Relaxed structures from a DFT study of these cases:
- Sb in place of one Cu atom in the top plane of the Cu(100) surface
- Sb in place of one Cu atom 1.8 Å below the Cu(100) surface
- Sb in place of one Cu atom 3.6 Å below the Cu(100) surface
- Sb in place of one Cu atom 5.4 Å below the Cu(100) surface

They can include metastable forms, forms that only their symmetry keeps from distorting, and reference structures, such as a clean host or a free molecule. Many lattices were held, and may come from another functional. Learned potentials proposed many of the starting structures, and made any amorphous part.

A slab (62 Cu and 1 Sb atoms), relaxed in rev-vdW-DF2 with the first 18 atoms held:
63
Lattice="7.6515 0 0 0 7.6515 0 0 0 24.3" pbc="T T F"
Cu 1.275 1.275 5.5
Cu 3.826 1.275 5.5
Cu 6.376 1.275 5.5
Cu 1.275 3.826 5.5
Cu 3.826 3.826 5.5
Cu 6.376 3.826 5.5
Cu 1.275 6.376 5.5
Cu 3.826 6.376 5.5
Cu 6.376 6.376 5.5
Cu 0 0 7.303
Cu 2.55 0 7.303
Cu 5.101 0 7.303
Cu 0 2.55 7.303
Cu 2.55 2.55 7.303
Cu 5.101 2.55 7.303
Cu 0 5.101 7.303
Cu 2.55 5.101 7.303
Cu 5.101 5.101 7.303
Cu 1.277 1.277 9.114
Cu 3.823 1.277 9.115
Cu 6.375 1.275 9.114
Cu 1.277 3.823 9.115
Cu 3.823 3.823 9.115
Cu 6.375 3.825 9.114
Cu 1.275 6.375 9.114
Cu 3.825 6.375 9.114
Cu 6.375 6.375 9.112
Cu 0 0 10.919
Cu 2.548 0.002 10.916
Cu 5.099 0 10.919
Cu 0.002 2.549 10.916
Cu 2.549 2.549 10.936
Cu 5.096 2.549 10.916
Cu 0 5.099 10.919
Cu 2.549 5.096 10.916
Cu 5.099 5.099 10.919
Cu 1.266 1.266 12.739
Cu 3.83 1.267 12.738
Cu 6.373 1.272 12.724
Cu 1.267 3.829 12.738
Cu 3.83 3.83 12.738
Cu 6.373 3.823 12.723
Cu 1.272 6.373 12.724
Cu 3.823 6.373 12.723
Cu 6.373 6.373 12.723
Cu 2.545 2.545 14.531
Cu 5.1 2.545 14.531
Cu 7.643 2.544 14.532
Cu 2.545 5.1 14.531
Cu 5.111 5.11 14.547
Cu 7.632 5.109 14.547
Cu 2.544 7.643 14.532
Cu 5.109 7.632 14.547
Cu 7.631 7.631 14.548
Cu 1.279 1.278 16.293
Cu 3.81 1.279 16.292
Cu 6.369 1.306 16.322
Cu 1.28 3.809 16.292
Cu 3.81 3.81 16.29
Cu 6.371 3.78 16.321
Cu 1.305 6.369 16.322
Cu 3.779 6.37 16.321
Sb 6.368 6.369 16.919

A slab (62 Cu and 1 Sb atoms), relaxed in rev-vdW-DF2 with the first 18 atoms held:
63
Lattice="7.6515 0 0 0 7.6515 0 0 0 24.3" pbc="T T F"
Cu 1.275 1.275 5.5
Cu 3.826 1.275 5.5
Cu 6.376 1.275 5.5
Cu 1.275 3.826 5.5
Cu 3.826 3.826 5.5
Cu 6.376 3.826 5.5
Cu 1.275 6.376 5.5
Cu 3.826 6.376 5.5
Cu 6.376 6.376 5.5
Cu 0 0 7.303
Cu 2.55 0 7.303
Cu 5.101 0 7.303
Cu 0 2.55 7.303
Cu 2.55 2.55 7.303
Cu 5.101 2.55 7.303
Cu 0 5.101 7.303
Cu 2.55 5.101 7.303
Cu 5.101 5.101 7.303
Cu 1.275 1.276 9.116
Cu 3.826 1.274 9.115
Cu 6.376 1.276 9.116
Cu 1.274 3.826 9.115
Cu 3.826 3.826 9.116
Cu 6.377 3.826 9.115
Cu 1.275 6.376 9.116
Cu 3.826 6.377 9.115
Cu 6.376 6.376 9.116
Cu 0 0 10.932
Cu 2.555 0 10.925
Cu 5.097 0 10.925
Cu 0 2.555 10.925
Cu 2.555 2.555 10.923
Cu 5.096 2.555 10.923
Cu 0 5.097 10.925
Cu 2.555 5.097 10.923
Cu 5.096 5.097 10.923
Cu 1.312 1.312 12.721
Cu 6.34 1.312 12.721
Cu 1.312 6.34 12.721
Cu 6.34 6.34 12.721
Cu 3.826 1.286 12.751
Cu 1.285 3.826 12.751
Cu 3.826 3.826 12.757
Cu 6.366 3.826 12.751
Cu 3.826 6.367 12.751
Cu 2.616 0.001 14.606
Cu 5.036 0.001 14.606
Cu 0 2.616 14.606
Cu 2.562 2.563 14.598
Cu 5.089 2.563 14.598
Cu 0 5.036 14.606
Cu 2.562 5.091 14.598
Cu 5.09 5.09 14.598
Sb 0.001 0 14.65
Cu 3.826 1.288 16.402
Cu 1.287 3.828 16.402
Cu 3.826 3.827 16.394
Cu 6.364 3.826 16.402
Cu 3.827 6.365 16.402
Cu 1.353 1.355 16.478
Cu 6.299 1.353 16.478
Cu 1.355 6.301 16.479
Cu 6.3 6.299 16.478

A slab (62 Cu and 1 Sb atoms), relaxed in rev-vdW-DF2 with the first 18 atoms held:
63
Lattice="7.6515 0 0 0 7.6515 0 0 0 24.3" pbc="T T F"
Cu 1.275 1.275 5.5
Cu 3.826 1.275 5.5
Cu 6.376 1.275 5.5
Cu 1.275 3.826 5.5
Cu 3.826 3.826 5.5
Cu 6.376 3.826 5.5
Cu 1.275 6.376 5.5
Cu 3.826 6.376 5.5
Cu 6.376 6.376 5.5
Cu 0 0 7.303
Cu 2.55 0 7.303
Cu 5.101 0 7.303
Cu 0 2.55 7.303
Cu 2.55 2.55 7.303
Cu 5.101 2.55 7.303
Cu 0 5.101 7.303
Cu 2.55 5.101 7.303
Cu 5.101 5.101 7.303
Cu 1.274 1.274 9.109
Cu 3.826 1.276 9.116
Cu 6.373 1.275 9.109
Cu 1.277 3.825 9.116
Cu 3.829 3.829 9.107
Cu 6.374 3.832 9.117
Cu 1.275 6.373 9.109
Cu 3.832 6.374 9.117
Cu 6.373 6.373 9.108
Cu 5.104 0.002 10.92
Cu 2.549 2.549 10.913
Cu 7.647 2.545 10.915
Cu 5.101 2.558 10.911
Cu 0.002 5.104 10.92
Cu 2.558 5.1 10.911
Cu 5.111 5.11 10.939
Cu 2.546 7.646 10.915
Cu 7.644 7.644 10.908
Cu 1.241 1.241 12.707
Cu 3.806 1.274 12.712
Cu 6.375 1.276 12.718
Cu 1.274 3.805 12.712
Cu 3.834 3.834 12.71
Cu 6.404 3.818 12.737
Cu 1.276 6.375 12.718
Cu 3.819 6.403 12.737
Cu 6.411 6.411 12.748
Cu 5.099 0.053 14.492
Cu 2.526 2.526 14.466
Cu 5.086 2.582 14.49
Cu 0.054 5.098 14.492
Cu 2.583 5.085 14.49
Cu 5.144 5.144 14.491
Cu 2.436 0.004 14.552
Cu 0.004 2.436 14.552
Cu 6.511 6.51 16.143
Cu 6.402 3.919 16.233
Cu 3.921 6.401 16.233
Cu 3.768 1.276 16.267
Cu 6.182 1.37 16.33
Cu 1.277 3.767 16.268
Cu 3.874 3.873 16.252
Cu 1.371 6.181 16.33
Sb 1.024 1.023 16.818
Cu 2.665 2.663 17.935

A slab (62 Cu and 1 Sb atoms), relaxed in rev-vdW-DF2 with the first 18 atoms held:
63
Lattice="7.6515 0 0 0 7.6515 0 0 0 24.3" pbc="T T F"
Cu 1.275 1.275 5.5
Cu 3.826 1.275 5.5
Cu 6.376 1.275 5.5
Cu 1.275 3.826 5.5
Cu 3.826 3.826 5.5
Cu 6.376 3.826 5.5
Cu 1.275 6.376 5.5
Cu 3.826 6.376 5.5
Cu 6.376 6.376 5.5
Cu 0 0 7.303
Cu 2.55 0 7.303
Cu 5.101 0 7.303
Cu 0 2.55 7.303
Cu 2.55 2.55 7.303
Cu 5.101 2.55 7.303
Cu 0 5.101 7.303
Cu 2.55 5.101 7.303
Cu 5.101 5.101 7.303
Cu 1.277 1.277 9.11
Cu 3.835 1.277 9.115
Cu 6.37 1.277 9.114
Cu 1.277 3.834 9.115
Cu 3.834 3.835 9.118
Cu 6.37 3.834 9.117
Cu 1.277 6.37 9.114
Cu 3.834 6.37 9.117
Cu 6.37 6.37 9.116
Cu 2.593 2.593 10.897
Cu 7.614 2.592 10.895
Cu 2.592 7.614 10.895
Cu 7.614 7.614 10.894
Cu 5.104 2.557 10.952
Cu 2.557 5.104 10.952
Cu 5.103 5.103 10.957
Cu 7.647 5.104 10.951
Cu 5.104 7.647 10.951
Sb 1.277 1.277 12.798
Cu 3.893 1.278 12.81
Cu 6.313 1.278 12.809
Cu 3.84 3.84 12.805
Cu 6.369 3.839 12.804
Cu 1.278 3.893 12.81
Cu 1.278 6.312 12.809
Cu 3.839 6.369 12.804
Cu 6.369 6.369 12.804
Cu 2.59 2.591 14.723
Cu 5.105 2.562 14.662
Cu 7.619 2.59 14.723
Cu 2.561 5.105 14.662
Cu 5.104 5.104 14.651
Cu 7.645 5.104 14.662
Cu 2.59 7.619 14.723
Cu 5.105 7.646 14.662
Cu 7.619 7.618 14.723
Cu 1.279 1.279 16.449
Cu 3.846 1.28 16.448
Cu 6.364 1.279 16.448
Cu 1.279 3.846 16.448
Cu 3.844 3.845 16.449
Cu 6.365 3.844 16.45
Cu 1.279 6.364 16.448
Cu 3.844 6.366 16.45
Cu 6.366 6.366 16.451

A slab (62 Cu and 1 Sb atoms), relaxed in rev-vdW-DF2 with the first 18 atoms held:
63
Lattice="7.6515 0 0 0 7.6515 0 0 0 24.3" pbc="T T F"
Cu 1.275 1.275 5.5
Cu 3.826 1.275 5.5
Cu 6.376 1.275 5.5
Cu 1.275 3.826 5.5
Cu 3.826 3.826 5.5
Cu 6.376 3.826 5.5
Cu 1.275 6.376 5.5
Cu 3.826 6.376 5.5
Cu 6.376 6.376 5.5
Cu 0 0 7.303
Cu 2.55 0 7.303
Cu 5.101 0 7.303
Cu 0 2.55 7.303
Cu 2.55 2.55 7.303
Cu 5.101 2.55 7.303
Cu 0 5.101 7.303
Cu 2.55 5.101 7.303
Cu 5.101 5.101 7.303
Cu 1.316 1.316 9.092
Cu 3.826 1.28 9.136
Cu 6.336 1.316 9.092
Cu 1.28 3.826 9.136
Cu 3.825 3.826 9.142
Cu 6.371 3.826 9.136
Cu 1.316 6.336 9.092
Cu 6.335 6.336 9.092
Cu 3.826 6.371 9.136
Sb 0 0.001 10.992
Cu 2.615 0 10.99
Cu 5.036 0 10.991
Cu -0.001 2.616 10.991
Cu 2.562 2.562 10.99
Cu 5.089 2.562 10.99
Cu 0 5.037 10.99
Cu 2.562 5.09 10.99
Cu 5.089 5.09 10.99
Cu 3.825 1.282 12.842
Cu 1.281 3.827 12.843
Cu 3.825 3.826 12.834
Cu 6.369 3.827 12.843
Cu 3.825 6.37 12.843
Cu 1.317 1.319 12.888
Cu 6.333 1.319 12.888
Cu 1.318 6.335 12.888
Cu 6.333 6.335 12.888
Cu -0.001 0.002 14.677
Cu 2.555 0.001 14.675
Cu 5.095 0.001 14.675
Cu 2.557 2.559 14.68
Cu 5.093 2.559 14.68
Cu 7.651 2.557 14.676
Cu -0.001 5.097 14.675
Cu 2.557 5.095 14.68
Cu 5.093 5.095 14.679
Cu 1.276 1.278 16.429
Cu 3.825 1.275 16.438
Cu 6.374 1.278 16.429
Cu 1.273 3.828 16.438
Cu 3.825 3.828 16.439
Cu 6.377 3.828 16.438
Cu 1.276 6.376 16.429
Cu 3.825 6.379 16.438
Cu 6.374 6.376 16.429
